Relaxed structures from a DFT study of the reaction RuCl2(CO)3* → RuCl2(CO)2* + CO* on Ru(0001) precovered with 9.8 H per nm²

They can include metastable forms and reference structures, such as a clean host or a free molecule. Learned potentials proposed many of the starting structures, and made any amorphous part.

A slab (H10Ru64), relaxed in rev-vdW-DF2 with the first 32 atoms held:
74
Lattice="10.8425 0 0 -5.4212 9.3898 0 0 0 25" pbc="T T F"
Ru 0 1.565 6
Ru 2.711 1.565 6
Ru 5.421 1.565 6
Ru 8.132 1.565 6
Ru -1.355 3.912 6
Ru 1.355 3.912 6
Ru 4.066 3.912 6
Ru 6.777 3.912 6
Ru -2.711 6.26 6
Ru 0 6.26 6
Ru 2.711 6.26 6
Ru 5.421 6.26 6
Ru -4.066 8.607 6
Ru -1.355 8.607 6
Ru 1.355 8.607 6
Ru 4.066 8.607 6
Ru 1.355 0.783 8.138
Ru 4.066 0.783 8.138
Ru 6.777 0.783 8.138
Ru 9.487 0.783 8.138
Ru 0 3.13 8.138
Ru 2.711 3.13 8.138
Ru 5.421 3.13 8.138
Ru 8.132 3.13 8.138
Ru -1.355 5.477 8.138
Ru 1.355 5.477 8.138
Ru 4.066 5.477 8.138
Ru 6.777 5.477 8.138
Ru -2.711 7.825 8.138
Ru 0 7.825 8.138
Ru 2.711 7.825 8.138
Ru 5.421 7.825 8.138
Ru 5.43 6.263 10.248
Ru -4.064 8.6 10.249
Ru 0.008 1.564 10.265
Ru 2.714 1.563 10.264
Ru 5.426 1.563 10.268
Ru 8.14 1.563 10.267
Ru -1.349 3.909 10.259
Ru 1.359 3.914 10.265
Ru 4.073 3.911 10.263
Ru 6.785 3.911 10.263
Ru 2.72 6.249 10.254
Ru -2.707 6.257 10.271
Ru 0.003 6.255 10.252
Ru -1.351 8.601 10.269
Ru 1.361 8.604 10.262
Ru 4.07 8.599 10.264
Ru 1.365 0.745 12.332
Ru 4.092 5.494 12.328
Ru 6.748 5.487 12.335
Ru -2.734 7.848 12.337
Ru 2.718 7.806 12.328
Ru 5.436 7.824 12.308
Ru 4.049 0.767 12.355
Ru 6.782 0.762 12.381
Ru 9.507 0.755 12.354
Ru 0.001 3.102 12.386
Ru 2.734 3.116 12.385
Ru 5.427 3.144 12.354
Ru 8.116 3.135 12.385
Ru -1.348 5.491 12.386
Ru 1.373 5.511 12.355
Ru 0.007 7.826 12.353
H -1.342 2.338 13.415
H 1.357 2.328 13.407
H 4.051 2.364 13.43
H 6.784 2.364 13.423
H -2.717 4.718 13.406
H 0.011 4.709 13.401
H 2.729 4.734 13.397
H -1.36 7.034 13.41
H 2.744 9.345 13.419
H 0.001 9.365 13.421
